Relaxed structures from a DFT study of these cases:
- an O vacancy with added NH near the interface of amorphous SiO2 on amorphous InGaZnO4 (model 2)
- an O vacancy near the interface of amorphous SiO2 on amorphous InGaZnO4 (model 2)

They can include metastable forms and reference structures, such as a clean host or a free molecule. Learned potentials proposed many of the starting structures, and made any amorphous part.

A periodic cell (Ga20HIn20NO149Si35Zn20, charge +2), relaxed in r2SCAN:
246
Lattice="11 0 0 0 11 0 0 0 26.7144" pbc="T T T"
O 6.953 1.346 0.131
O 3.548 9.059 0.127
Zn 8.972 1.15 0.185
H 9.007 8.974 0.393
Zn 10.67 3.466 0.595
O 7.213 3.837 0.57
O 6.725 6.826 0.739
Zn 5.798 0.064 0.845
O 6.721 9.4 0.912
O 9.97 10.617 0.922
N 9.626 9.18 1.179
Ga 2.568 10.6 1.172
Zn 2.795 7.581 1.264
O 9.447 2.377 1.706
Zn 2.268 2.639 1.695
O 3.998 6.171 1.68
O 4.245 0.051 1.842
O 1.521 9.197 1.787
O 9.141 5.66 1.903
O 0.858 4.162 2.042
O 1.608 0.916 2.165
Zn 10.948 6.139 2.27
Zn 10.55 0.821 2.515
In 7.846 3.324 2.647
In 5.75 6.589 2.588
In 8.101 9.331 2.683
O 1.566 6.86 2.859
O 3.419 3.331 2.994
In 2.909 5.289 3.279
O 8.882 0.037 3.511
O 6.515 1.985 3.452
Ga 4.577 10.239 3.508
O 6.805 5.028 3.595
O 7.429 7.567 3.57
Ga 1.609 8.593 3.63
O 3.538 8.739 3.692
Ga 8.578 5.961 3.753
O 6.394 10.164 3.817
Zn 4.719 2.396 4.031
In 0.147 3.637 3.96
Zn 1.916 0.842 4.321
O 0.152 1.654 4.277
O 9.145 4.047 4.27
O 10.205 6.613 4.306
O 4.491 6.275 4.414
O 3.87 0.599 4.525
Ga 7.297 0.738 4.59
O 0.892 10.03 4.588
O 1.602 4.7 5.108
Zn 10.033 0.067 5.175
Ga 5.756 5.128 5.33
Zn 6.85 8.597 5.318
Ga 3.705 7.731 5.459
O 1.782 7.794 5.495
O 4.55 3.67 5.584
O 8.652 1.378 5.737
O 5.013 9.016 5.985
O 8.444 9.486 5.956
Ga 2.778 3.647 6.195
In 0.227 6.381 6.16
O 6.574 6.718 6.184
O 6.207 0.946 6.277
O 2.343 1.833 6.252
In 9.053 3.305 6.437
O 7.048 4.215 6.38
Ga 1.087 9.504 6.453
In 4.316 0.069 6.558
O 10.991 10.992 6.913
O 9.509 5.354 6.969
O 3.909 6.655 7
Zn 6.171 2.715 7.307
Ga 7.733 5.815 7.326
O 2.69 9.879 7.253
Zn 7.926 0.501 7.417
Ga 0.878 1.51 7.408
O 10.929 3.087 7.395
O 10.884 8.329 7.417
Zn 5.468 7.681 7.575
Ga 9.057 8.851 7.55
O 2.773 4.128 7.953
O 8.052 2.36 8.162
O 1.037 6.097 8.194
O 8.222 7.411 8.335
Ga 2.943 5.99 8.393
O 4.41 0.641 8.596
O 8.385 10.144 8.726
Zn 0.201 4.42 8.818
Zn 3.343 2.5 8.886
O 5.388 3.082 9.01
O 5.398 8.785 9.045
O 1.664 1.437 9.067
O 7.208 5.244 9.053
Ga 0.653 7.84 9.233
In 3.501 9.741 9.196
O 2.562 7.745 9.526
O 4.218 5.816 9.773
Ga 8.731 6.183 9.814
Ga 8.611 2.732 9.859
Ga 5.667 4.664 9.92
O 0.512 9.607 10.003
Zn 9.81 10.565 10.034
O 9.966 1.507 10.122
O 9.511 4.403 10.155
O 10.318 7.109 10.235
In 6.976 8.918 10.354
In 5.276 1.36 10.458
Ga 0.696 1.958 10.519
O 1.036 3.811 10.761
O 3.669 2.628 10.853
O 7.354 2.155 11.109
Ga 3.716 7.083 11.136
O 3.474 10.604 11.073
O 7.871 7.104 11.173
O 6.079 10.633 11.304
O 8.702 9.728 11.499
Ga 2.724 3.911 11.654
O 5.907 4.738 11.743
In 1.552 10.107 11.747
Zn 10.565 4.66 11.931
O 5.321 7.887 11.852
O 0.902 1.098 12.103
O 2.999 5.675 12.209
In 9.65 7.944 12.255
O 2.709 8.257 12.261
In 7.601 0.38 12.47
Zn 6.923 3.391 12.685
O 10.786 6.299 12.831
In 6.692 6.402 12.783
In 4.373 9.645 12.781
Zn 1.469 7.038 13.169
O 0.302 9.059 13.286
O 2.54 3.426 13.414
O 6.162 1.84 13.472
O 8.085 4.743 13.514
O 10.334 3.462 13.59
O 9.011 0.721 13.821
O 8.164 7.581 13.821
O 2.446 10.469 13.795
In 0.927 2.09 13.906
O 5.636 10.475 14.165
In 3.457 5.061 14.261
O 5.268 6.214 14.39
Si 1.137 9.842 14.483
Si 9.172 4.1 14.567
Si 5.61 0.989 14.751
O 0.175 0.065 14.988
O 2.167 6.496 15.06
Si 9.53 10.982 15.13
O 4.145 1.511 15.216
O 8.964 9.498 15.315
O 8.291 3.023 15.401
Si 8.167 8.107 15.354
O 4.022 8.232 15.593
O 1.637 2.459 15.739
O 9.854 5.013 15.74
Si 5.294 7.229 15.695
O 6.6 8.135 15.788
O 1.425 8.898 15.75
O 6.6 1.148 16.034
Si 2.52 7.755 16.042
Si 3.164 2.391 16.135
O 3.878 3.964 16.137
O 9.197 0.792 16.475
Si 7.989 1.857 16.474
O 8.88 7.24 16.495
O 5.082 6.209 16.935
Si 9.397 5.833 17.069
Si 4.647 4.73 17.41
O 2.553 7.496 17.62
O 3.183 1.925 17.668
O 5.915 3.875 17.839
O 8.222 5.073 17.882
O 7.988 2.422 17.982
O 10.554 6.151 18.155
O 0.758 0.756 18.412
Si 7.4 3.827 18.487
O 3.627 4.816 18.633
Si 2.031 1.747 18.782
O 1.404 3.162 19.248
Si 2.576 7.901 19.186
O 9.879 9.75 19.272
O 2.987 9.439 19.449
Si 10.865 0.031 19.568
Si 10.859 6.524 19.708
O 1.13 7.513 19.771
O 2.9 1.064 19.974
O 3.649 7.027 20.003
O 7.37 3.839 20.098
Si 3.793 5.435 20.128
O 9.926 1.106 20.366
O 0.129 5.124 20.503
O 9.697 7.395 20.453
Si 2.564 10.585 20.521
Si 1.267 3.973 20.638
Si 9.307 8.959 20.612
O 0.967 10.498 20.648
O 5.254 5.215 20.707
O 2.66 4.718 21.022
O 7.716 9.013 20.988
Si 6.508 4.443 21.322
Si 9.409 0.557 21.807
O 0.997 2.852 21.78
O 7.789 0.505 21.95
O 9.831 9.943 21.861
O 3.206 10.449 21.976
O 7.389 5.5 22.145
Si 7.263 9.974 22.239
O 5.921 3.268 22.267
O 5.672 9.844 22.332
O 10.06 1.484 22.96
Si 4.421 10.598 22.997
Si 0.479 2.24 23.162
O 4.886 1.1 23.352
O 9.611 4.915 23.39
Si 8.266 5.837 23.443
O 8.887 7.343 23.4
Si 5.329 2.621 23.592
O 7.843 9.66 23.745
O 1.407 1.198 24.024
O 3.972 3.349 24.182
O 0.497 3.446 24.239
O 0.919 5.988 24.318
Si 8.891 8.611 24.391
O 3.936 9.919 24.38
Si 10.772 4.849 24.481
O 6.463 2.776 24.764
O 7.461 5.573 24.799
O 3.174 7.369 24.799
O 10.31 9.159 24.872
Si 2.072 6.339 25.392
O 5.587 8.233 25.435
Si 4.021 8.649 25.352
Si 1.216 1.281 25.637
Si 3.475 3.505 25.703
O 8.176 8.092 25.818
O 2.795 4.954 25.917
O 10.193 4.859 26.025
O 10.78 1.778 26.202
O 2.348 2.394 26.261
O 1.633 10.833 26.253
Si 6.337 2.814 26.373
Si 6.721 8.168 26.55
O 1.339 7.09 26.646
In 0.404 9.034 26.587
O 4.744 3.106 26.68
In 8.264 5.576 26.658

A periodic cell (Ga20HIn20NO149Si35Zn20, charge +2), relaxed in r2SCAN:
246
Lattice="11 0 0 0 11 0 0 0 26.7144" pbc="T T T"
O 1.296 6.983 0.06
In 0.11 9.145 0.087
Zn 8.945 1.061 0.234
O 6.932 1.271 0.166
O 3.562 9.1 0.184
Zn 10.632 3.394 0.551
O 7.163 3.773 0.582
O 6.721 6.784 0.702
H 9.175 7.672 0.702
O 6.831 9.357 0.938
Zn 5.84 10.981 0.983
O 9.748 10.521 1.094
Ga 2.56 10.58 1.165
Zn 2.757 7.639 1.305
N 9.841 7.92 1.436
O 9.433 2.362 1.731
Zn 2.262 2.647 1.665
Zn 0.032 6.244 1.681
O 3.995 6.257 1.71
O 1.484 9.201 1.828
O 4.222 0.059 1.872
O 0.858 4.187 1.903
O 9.143 5.49 1.925
O 1.585 0.919 2.144
Zn 10.535 0.799 2.499
In 8.433 9.287 2.456
In 5.772 6.67 2.59
In 7.889 3.416 2.674
O 1.435 6.808 2.925
O 3.354 3.351 3.018
In 2.901 5.342 3.277
O 6.551 2.046 3.441
O 7.463 7.66 3.476
Ga 4.566 10.23 3.535
O 6.843 5.103 3.599
O 8.937 10.951 3.572
Ga 8.646 6.077 3.736
Ga 1.533 8.55 3.661
O 3.484 8.747 3.704
O 6.399 10.204 3.742
In 0.177 3.694 3.833
Zn 4.729 2.417 3.981
O 0.153 1.7 4.228
Zn 1.909 0.859 4.294
O 9.222 4.141 4.312
O 4.499 6.302 4.42
O 3.857 0.627 4.513
Ga 7.289 0.722 4.526
O 9.997 6.901 4.604
O 0.868 10.041 4.605
O 1.59 4.713 5.089
Zn 10.055 0.097 5.195
Zn 6.901 8.665 5.179
Ga 5.793 5.164 5.298
O 1.775 7.81 5.532
Ga 3.707 7.76 5.453
O 4.586 3.688 5.555
O 8.645 1.398 5.682
O 5.032 9.059 5.927
Ga 2.798 3.664 6.137
O 6.628 6.76 6.146
O 8.353 9.616 6.07
O 6.2 0.975 6.242
O 2.354 1.852 6.237
In 0.207 6.395 6.188
In 9.07 3.315 6.404
O 7.078 4.245 6.365
In 4.311 0.099 6.537
Ga 1.088 9.51 6.463
O 0 0.024 6.915
O 3.939 6.724 7.017
O 9.541 5.316 7.161
Zn 6.171 2.735 7.252
Ga 7.742 5.833 7.32
O 2.692 9.912 7.254
Zn 7.892 0.448 7.35
Ga 0.904 1.537 7.402
O 10.915 3.075 7.4
Zn 5.536 7.757 7.502
O 10.877 8.367 7.46
Ga 9.05 8.87 7.579
O 2.827 4.148 7.894
O 8.023 2.332 8.13
O 1.056 6.114 8.195
Ga 2.958 6 8.367
O 8.206 7.433 8.351
O 4.417 0.662 8.587
Zn 0.036 4.505 8.739
O 8.373 10.158 8.775
Zn 3.368 2.538 8.858
O 5.39 3.098 8.972
O 7.178 5.269 9.046
O 5.413 8.803 9.02
O 1.697 1.48 9.063
Ga 0.656 7.853 9.246
In 3.52 9.743 9.182
O 2.566 7.773 9.536
Ga 8.588 2.715 9.83
O 4.171 5.793 9.792
Ga 8.707 6.185 9.816
Ga 5.649 4.68 9.914
O 0.496 9.612 10.03
O 9.971 1.527 10.1
Zn 9.808 10.589 10.054
O 9.472 4.397 10.165
O 10.317 7.093 10.235
In 7.003 8.94 10.316
In 5.272 1.347 10.451
Ga 0.694 2.002 10.497
O 3.708 2.69 10.819
O 1.032 3.836 10.776
O 7.335 2.144 11.091
Ga 3.701 7.094 11.132
O 3.484 10.629 11.059
O 7.871 7.125 11.175
O 6.077 10.622 11.304
O 8.706 9.743 11.521
Ga 2.718 3.943 11.639
O 5.909 4.747 11.734
In 1.56 10.131 11.743
O 5.31 7.883 11.843
Zn 10.555 4.654 11.923
O 0.903 1.12 12.075
O 2.982 5.698 12.227
In 9.645 7.963 12.256
O 2.709 8.282 12.26
In 7.581 0.375 12.486
Zn 6.924 3.395 12.667
O 10.799 6.312 12.796
In 6.686 6.412 12.776
In 4.386 9.651 12.763
Zn 1.475 7.061 13.178
O 0.311 9.054 13.291
O 2.578 3.413 13.394
O 6.152 1.855 13.469
O 8.089 4.74 13.503
O 10.345 3.477 13.593
O 9.006 0.731 13.819
O 8.174 7.567 13.826
O 2.442 10.494 13.786
In 0.94 2.096 13.885
O 5.641 10.488 14.154
In 3.457 5.06 14.263
O 5.269 6.212 14.392
Si 1.141 9.853 14.481
Si 9.171 4.103 14.566
Si 5.605 1.001 14.75
O 0.173 0.073 14.978
O 2.164 6.505 15.053
Si 9.529 10.986 15.124
O 4.14 1.513 15.224
O 8.964 9.498 15.3
O 8.297 3.023 15.399
Si 8.169 8.106 15.355
O 4.024 8.232 15.597
O 1.635 2.481 15.719
O 9.841 5.027 15.737
Si 5.295 7.227 15.697
O 1.438 8.914 15.749
O 6.6 8.137 15.781
O 6.6 1.155 16.029
Si 2.521 7.76 16.043
Si 3.156 2.397 16.137
O 3.871 3.968 16.142
O 9.194 0.786 16.473
Si 7.991 1.857 16.473
O 8.875 7.248 16.508
O 5.08 6.209 16.939
Si 9.39 5.836 17.076
Si 4.647 4.729 17.414
O 2.545 7.485 17.617
O 3.157 1.922 17.666
O 5.916 3.868 17.823
O 8.218 5.07 17.889
O 7.992 2.42 17.98
O 10.549 6.147 18.16
O 0.743 0.75 18.42
Si 7.395 3.82 18.488
O 3.635 4.803 18.643
Si 2.017 1.738 18.792
Si 2.574 7.888 19.186
O 1.395 3.152 19.265
O 9.866 9.743 19.284
O 2.977 9.429 19.441
Si 10.853 0.023 19.58
Si 10.854 6.517 19.715
O 1.132 7.495 19.776
O 2.895 1.051 19.974
O 3.654 7.018 19.998
O 7.346 3.816 20.096
Si 3.79 5.426 20.14
O 9.914 1.101 20.374
O 0.114 5.115 20.508
O 9.696 7.39 20.461
Si 2.559 10.57 20.521
Si 9.3 8.952 20.628
Si 1.254 3.967 20.653
O 5.241 5.197 20.738
O 0.961 10.488 20.651
O 2.645 4.719 21.027
O 7.711 8.997 21.011
Si 6.509 4.432 21.334
Si 9.39 0.553 21.814
O 0.986 2.854 21.802
O 9.826 9.943 21.87
O 7.77 0.489 21.954
O 3.211 10.419 21.968
O 7.422 5.502 22.105
O 5.944 3.268 22.307
Si 7.257 9.956 22.265
O 5.669 9.804 22.377
O 10.03 1.492 22.963
Si 4.407 10.566 23.012
Si 0.456 2.233 23.177
O 4.873 1.076 23.339
O 9.631 4.932 23.385
Si 8.28 5.847 23.415
O 8.899 7.354 23.391
Si 5.326 2.59 23.608
O 7.859 9.661 23.765
O 1.373 1.17 24.024
O 3.965 3.314 24.195
O 0.474 3.432 24.265
O 0.929 5.972 24.388
Si 8.909 8.61 24.408
O 3.889 9.893 24.388
Si 10.768 4.847 24.498
O 7.439 5.554 24.743
O 6.444 2.712 24.798
O 3.158 7.35 24.94
O 10.323 9.152 24.912
Si 4.005 8.66 25.407
Si 2.059 6.298 25.498
O 5.584 8.284 25.478
Si 1.172 1.225 25.637
Si 3.454 3.444 25.713
O 8.194 8.056 25.809
O 2.795 4.895 25.961
O 10.153 4.851 26.036
O 10.723 1.721 26.18
O 2.31 2.339 26.252
O 1.545 10.785 26.286
Si 6.301 2.72 26.407
Si 6.757 8.157 26.548
In 8.178 5.471 26.62
O 4.705 3.015 26.701

A periodic cell (Ga20HIn20NO149Si35Zn20, charge +2), relaxed in r2SCAN:
246
Lattice="11 0 0 0 11 0 0 0 26.7144" pbc="T T T"
O 6.878 1.172 0.117
O 1.519 6.742 0.091
O 3.512 9.059 0.118
Zn 8.9 0.973 0.256
N 0.12 7.136 0.307
Zn 10.585 3.334 0.603
O 7.107 3.702 0.577
O 6.777 6.773 0.724
Zn 5.604 10.934 0.736
O 6.604 9.316 0.937
O 9.525 10.318 1.129
Ga 2.424 10.566 1.163
Zn 2.819 7.678 1.384
O 9.36 2.283 1.711
Zn 2.172 2.627 1.717
O 4.05 6.251 1.688
O 4.106 0.059 1.809
O 1.378 9.174 1.799
O 9.037 5.417 1.938
O 0.774 4.13 1.978
O 1.463 0.907 2.119
Zn 10.933 6.154 2.117
In 8.065 9.541 2.504
Zn 10.463 0.818 2.583
In 5.795 6.705 2.595
In 7.872 3.411 2.67
O 3.378 3.365 2.933
O 1.579 6.84 2.911
In 2.964 5.333 3.29
O 7.533 7.716 3.441
O 6.517 2.098 3.492
Ga 4.524 10.298 3.49
O 8.857 0.066 3.611
O 6.816 5.145 3.643
Ga 8.589 6.019 3.741
Ga 1.539 8.585 3.658
O 3.478 8.797 3.667
O 6.354 10.261 3.752
In 0.142 3.703 3.949
Zn 4.696 2.465 3.992
Zn 1.869 0.863 4.343
O 0.145 1.715 4.31
O 9.15 4.082 4.333
O 10.22 6.661 4.252
O 4.509 6.374 4.411
O 3.824 0.67 4.497
Ga 7.264 0.82 4.611
O 0.853 10.055 4.609
O 1.596 4.737 5.112
Zn 6.881 8.695 5.229
Zn 9.994 0.099 5.251
Ga 5.755 5.211 5.335
O 4.513 3.768 5.511
O 1.77 7.834 5.521
Ga 3.699 7.803 5.453
O 8.626 1.441 5.772
O 5.016 9.099 5.927
O 8.416 9.574 6.012
In 0.221 6.412 6.145
O 6.623 6.818 6.139
Ga 2.775 3.696 6.196
O 6.175 1.011 6.282
O 2.365 1.872 6.289
O 7.014 4.289 6.412
In 4.273 0.155 6.548
In 9.049 3.366 6.458
Ga 1.075 9.544 6.474
O 10.998 0.043 6.948
O 9.499 5.424 6.974
O 3.942 6.731 6.998
O 2.695 9.909 7.247
Zn 6.185 2.765 7.332
Ga 7.722 5.886 7.33
Zn 7.906 0.538 7.432
Ga 0.877 1.569 7.428
O 10.93 3.146 7.418
O 10.865 8.372 7.427
Zn 5.508 7.794 7.516
Ga 9.042 8.899 7.582
O 2.8 4.187 7.949
O 8.049 2.406 8.179
O 1.048 6.144 8.185
Ga 2.962 6.055 8.382
O 8.2 7.467 8.367
O 4.405 0.68 8.6
Zn 0.216 4.475 8.841
O 8.374 10.195 8.76
Zn 3.344 2.554 8.897
O 5.384 3.121 9.026
O 5.406 8.828 9.036
O 1.669 1.487 9.082
O 7.205 5.289 9.057
Ga 0.649 7.872 9.235
In 3.511 9.775 9.193
O 2.563 7.788 9.528
O 4.208 5.85 9.784
Ga 8.725 6.213 9.828
Ga 8.612 2.766 9.876
Ga 5.665 4.709 9.925
O 0.506 9.635 10.018
O 9.967 1.543 10.138
Zn 9.811 10.602 10.056
O 9.508 4.437 10.17
O 10.32 7.131 10.24
In 6.981 8.946 10.353
In 5.268 1.387 10.466
Ga 0.698 1.994 10.534
O 1.037 3.848 10.771
O 3.665 2.659 10.868
O 7.351 2.181 11.118
Ga 3.712 7.112 11.145
O 3.472 10.632 11.076
O 7.871 7.133 11.191
O 6.078 10.659 11.312
O 8.704 9.754 11.516
Ga 2.724 3.946 11.667
O 5.899 4.771 11.749
In 1.552 10.129 11.759
Zn 10.561 4.692 11.939
O 5.319 7.914 11.855
O 0.901 1.121 12.111
O 3 5.706 12.228
In 9.646 7.968 12.271
O 2.708 8.285 12.27
In 7.603 0.407 12.475
Zn 6.905 3.415 12.686
O 10.784 6.326 12.844
In 6.682 6.432 12.795
In 4.378 9.675 12.778
Zn 1.466 7.07 13.186
O 0.305 9.073 13.308
O 2.526 3.456 13.426
O 6.164 1.856 13.48
O 8.07 4.764 13.518
O 10.319 3.479 13.585
O 9.013 0.742 13.83
O 8.154 7.603 13.838
O 2.445 10.49 13.807
In 0.914 2.114 13.911
O 5.638 10.488 14.178
In 3.446 5.084 14.281
O 5.258 6.236 14.412
Si 1.139 9.862 14.502
Si 9.157 4.114 14.563
Si 5.608 1.004 14.757
O 0.171 0.081 15.003
Si 9.526 0.002 15.141
O 2.162 6.523 15.081
O 4.137 1.525 15.204
O 8.946 9.524 15.329
O 8.279 3.039 15.402
Si 8.165 8.124 15.372
O 4.021 8.248 15.646
O 1.626 2.473 15.744
O 9.845 5.024 15.732
Si 5.288 7.237 15.728
O 6.603 8.13 15.828
O 1.431 8.926 15.776
O 6.589 1.171 16.048
Si 3.155 2.391 16.133
Si 2.514 7.773 16.076
O 3.869 3.963 16.151
O 9.189 0.814 16.486
Si 7.981 1.879 16.483
O 8.908 7.265 16.5
O 5.06 6.208 16.96
Si 9.396 5.843 17.06
Si 4.632 4.725 17.427
O 3.169 1.883 17.654
O 2.526 7.494 17.653
O 5.905 3.882 17.861
O 8.203 5.103 17.868
O 7.99 2.452 17.988
O 10.564 6.12 18.145
O 0.737 0.695 18.381
Si 7.397 3.855 18.492
O 3.606 4.782 18.647
Si 2.004 1.695 18.752
O 1.368 3.111 19.208
Si 2.552 7.856 19.23
O 9.872 9.668 19.225
O 2.953 9.39 19.523
Si 10.823 10.977 19.526
Si 10.838 6.465 19.708
O 1.112 7.445 19.816
O 2.862 1.024 19.958
O 3.626 6.971 20.037
O 7.382 3.888 20.104
Si 3.754 5.375 20.154
O 9.838 1.037 20.286
O 9.661 7.327 20.438
O 0.078 5.051 20.488
Si 2.504 10.567 20.547
Si 1.218 3.9 20.609
Si 9.261 8.892 20.556
O 0.904 10.488 20.648
O 5.194 5.13 20.772
O 7.659 8.93 20.883
O 2.6 4.653 21.02
Si 6.507 4.432 21.348
Si 9.303 0.495 21.724
O 0.938 2.755 21.727
O 7.683 0.423 21.834
O 9.74 9.888 21.809
O 3.108 10.488 22.024
Si 7.151 9.889 22.114
O 7.343 5.536 22.165
O 5.555 9.73 22.15
O 6.002 3.205 22.28
O 9.94 1.44 22.873
Si 4.402 10.51 22.954
Si 0.384 2.139 23.093
O 5.011 0.96 23.325
O 9.578 4.928 23.356
Si 8.25 5.878 23.446
O 8.907 7.369 23.439
Si 5.389 2.499 23.567
O 7.652 9.587 23.646
O 1.274 1.083 23.974
O 3.974 3.145 24.118
O 0.422 3.352 24.168
O 3.952 9.813 24.343
O 0.871 5.887 24.433
Si 8.799 8.697 24.361
Si 10.702 4.738 24.463
O 6.478 2.696 24.774
O 7.445 5.612 24.801
O 3.144 7.288 24.844
O 10.154 9.427 24.786
Si 2.148 6.148 25.374
Si 4.003 8.584 25.369
O 5.561 8.144 25.47
Si 1.092 1.188 25.586
Si 3.459 3.287 25.633
O 2.908 4.793 25.821
O 8.2 8.197 25.842
O 10.085 4.686 25.984
O 10.653 1.655 26.172
O 2.245 2.285 26.178
O 1.473 10.748 26.247
H 10.632 6.61 26.301
Si 6.292 2.642 26.378
Si 6.745 8.116 26.54
O 4.679 2.848 26.64
In 8.165 5.402 26.673
In 10.915 9.278 26.691

A periodic cell (Ga20HIn20NO149Si35Zn20, charge +3, net moment 1 μB), relaxed in r2SCAN:
246
Lattice="11 0 0 0 11 0 0 0 26.7144" pbc="T T T"
In 8.361 5.571 0.051
N 10.127 7.275 0.133
O 3.442 9.052 0.083
Zn 8.865 1.02 0.234
O 6.894 1.278 0.169
O 1.491 6.555 0.164
Zn 10.637 3.213 0.569
O 7.163 3.828 0.6
Zn 5.593 0.048 0.723
O 6.891 6.874 0.806
O 6.49 9.37 0.946
Ga 2.402 10.456 1.094
O 9.483 10.396 1.178
Zn 2.72 7.607 1.252
Zn 0.126 6.006 1.529
Zn 2.278 2.546 1.667
O 4.065 0.031 1.775
O 9.386 2.284 1.755
O 4.025 6.303 1.751
O 1.319 9.078 1.766
O 0.86 4.026 1.898
O 1.476 0.836 2.085
O 9.191 5.402 2.086
Zn 10.451 0.771 2.532
In 8.007 9.555 2.467
In 5.814 6.702 2.604
In 7.945 3.497 2.677
O 3.34 3.348 3.01
O 1.334 6.71 2.969
In 2.918 5.353 3.278
Ga 4.492 10.255 3.439
O 6.58 2.173 3.522
O 7.509 7.769 3.471
Ga 1.453 8.485 3.62
O 8.849 0.029 3.676
O 6.9 5.195 3.681
O 3.411 8.772 3.692
O 6.324 10.292 3.729
Ga 8.698 6.112 3.796
In 0.208 3.663 3.856
Zn 4.732 2.467 3.973
Zn 1.877 0.756 4.156
O 0.19 1.675 4.297
O 3.808 0.654 4.445
O 9.282 4.122 4.418
O 4.516 6.329 4.445
Ga 7.257 0.816 4.579
O 0.808 9.993 4.585
O 9.912 6.986 4.787
O 1.61 4.693 5.132
Zn 10.062 0.131 5.211
Zn 6.899 8.68 5.23
Ga 5.827 5.216 5.334
Ga 3.69 7.791 5.44
O 1.756 7.802 5.544
O 4.626 3.713 5.595
O 8.653 1.392 5.797
O 5.014 9.088 5.919
O 6.168 1.007 6.24
Ga 2.832 3.671 6.169
In 0.224 6.377 6.233
O 6.657 6.81 6.222
O 8.293 9.644 6.177
O 2.48 1.844 6.378
In 9.097 3.335 6.448
O 7.105 4.294 6.417
In 4.238 0.171 6.494
Ga 1.09 9.487 6.45
O 0.018 0.011 6.915
O 3.92 6.763 7.028
Zn 6.133 2.78 7.216
O 9.579 5.296 7.268
O 2.685 9.929 7.255
Zn 7.848 0.42 7.387
Ga 0.944 1.507 7.418
Ga 7.779 5.862 7.38
O 10.931 3.032 7.462
Zn 5.5 7.808 7.506
O 10.903 8.387 7.541
Ga 9.078 8.888 7.632
O 2.835 4.171 7.929
O 7.952 2.329 8.163
O 1.067 6.139 8.27
Ga 2.969 6.016 8.381
O 8.327 7.423 8.452
O 4.442 0.686 8.583
Zn 3.358 2.524 8.844
Zn 0.072 4.491 8.758
O 8.361 10.161 8.841
O 5.406 3.125 8.975
O 1.708 1.43 9.104
O 7.173 5.312 9.102
O 5.418 8.809 9.054
In 3.542 9.789 9.177
Ga 0.689 7.871 9.3
O 2.586 7.836 9.575
O 4.162 5.819 9.821
Ga 8.559 2.719 9.852
Ga 5.638 4.704 9.939
Ga 8.71 6.17 9.902
O 9.958 1.557 10.123
O 0.432 9.589 10.142
Zn 9.787 10.63 10.108
O 9.448 4.394 10.215
In 7.003 8.966 10.348
O 10.393 7.056 10.395
In 5.267 1.361 10.455
Ga 0.695 2.004 10.5
O 3.739 2.768 10.799
O 1.031 3.842 10.766
O 7.307 2.163 11.112
Ga 3.727 7.14 11.145
O 3.497 10.686 11.065
O 7.913 7.17 11.238
O 6.071 10.646 11.336
Ga 2.719 4.002 11.629
O 8.68 9.807 11.586
O 5.901 4.789 11.759
In 1.59 10.165 11.77
Zn 10.511 4.532 11.931
O 5.344 7.912 11.865
O 0.886 1.137 12.091
O 2.966 5.756 12.248
In 9.611 8.083 12.336
O 2.759 8.345 12.278
In 7.547 0.418 12.55
O 10.875 6.34 12.557
Zn 6.909 3.427 12.672
In 6.695 6.434 12.814
In 4.426 9.702 12.767
Zn 1.538 7.128 13.198
O 2.579 3.449 13.376
O 0.342 8.982 13.364
O 6.154 1.907 13.507
O 8.122 4.745 13.479
O 10.379 3.517 13.628
O 9.01 0.808 13.838
O 2.415 10.527 13.804
In 0.976 2.098 13.9
O 8.239 7.522 13.89
O 5.685 10.534 14.171
In 3.453 5.076 14.294
O 5.268 6.226 14.413
Si 1.142 9.865 14.531
Si 9.174 4.129 14.583
Si 5.615 1.045 14.785
O 0.154 0.083 14.983
Si 9.51 0.038 15.139
O 2.15 6.552 15.063
O 4.129 1.527 15.205
O 8.919 9.553 15.256
O 8.32 3.066 15.442
Si 8.186 8.134 15.399
O 4.03 8.242 15.631
O 1.653 2.534 15.722
O 9.834 5.125 15.691
Si 5.297 7.233 15.728
O 6.611 8.134 15.787
O 1.462 8.957 15.812
O 6.592 1.226 16.072
Si 3.173 2.414 16.147
Si 2.528 7.785 16.102
O 3.905 3.976 16.156
O 9.179 0.814 16.501
Si 7.994 1.909 16.528
O 8.928 7.337 16.568
O 5.079 6.218 16.965
Si 9.419 5.887 17.077
Si 4.663 4.735 17.451
O 3.187 1.894 17.652
O 2.562 7.505 17.672
O 5.946 3.908 17.878
O 8.237 5.122 17.866
O 8.018 2.481 18.027
O 10.618 6.125 18.126
O 0.785 0.675 18.345
Si 7.431 3.892 18.534
O 3.63 4.776 18.66
Si 2.025 1.689 18.755
O 1.376 3.102 19.196
O 9.923 9.649 19.157
Si 2.585 7.849 19.267
Si 10.859 10.961 19.486
O 2.987 9.377 19.581
Si 10.861 6.457 19.706
O 1.141 7.426 19.83
O 2.892 1.02 19.947
O 3.66 6.949 20.05
O 7.423 3.957 20.139
O 9.862 1.033 20.206
Si 3.765 5.352 20.182
O 9.664 7.322 20.39
O 0.071 5.034 20.47
Si 9.26 8.889 20.476
Si 1.211 3.883 20.604
O 0.921 10.495 20.634
Si 2.523 10.58 20.574
O 7.646 8.941 20.733
O 5.19 5.079 20.817
O 2.588 4.64 21.018
Si 6.521 4.423 21.407
Si 9.283 0.497 21.63
O 7.66 0.439 21.66
O 0.928 2.729 21.706
O 9.713 9.888 21.728
Si 7.106 9.913 21.941
O 5.507 9.759 21.97
O 3.098 10.575 22.066
O 6.05 3.139 22.28
O 7.291 5.529 22.28
O 9.904 1.419 22.803
Si 4.439 10.491 22.933
Si 0.35 2.1 23.06
O 5.144 0.877 23.398
O 9.547 4.95 23.42
Si 8.236 5.918 23.53
O 8.875 7.419 23.459
O 7.572 9.63 23.48
Si 5.458 2.444 23.588
O 1.238 1.034 23.936
O 4.008 3.031 24.102
O 0.372 3.292 24.149
Si 8.704 8.807 24.285
O 4.012 9.714 24.285
Si 10.691 4.689 24.493
O 0.853 5.825 24.451
O 10.04 9.571 24.73
O 6.521 2.756 24.798
O 7.5 5.707 24.932
O 3.037 7.253 24.866
Si 3.938 8.517 25.347
Si 1.084 1.123 25.545
Si 2.093 6.08 25.458
Si 3.48 3.224 25.603
O 5.451 7.991 25.553
O 2.909 4.705 25.76
O 8.034 8.445 25.759
H 10.369 7.017 25.883
O 10.116 4.568 26.026
O 10.652 1.582 26.162
O 2.286 2.179 26.155
O 1.415 10.672 26.21
Si 6.339 2.765 26.406
Si 6.676 8.16 26.552
In 10.779 9.302 26.648
O 4.706 2.881 26.654
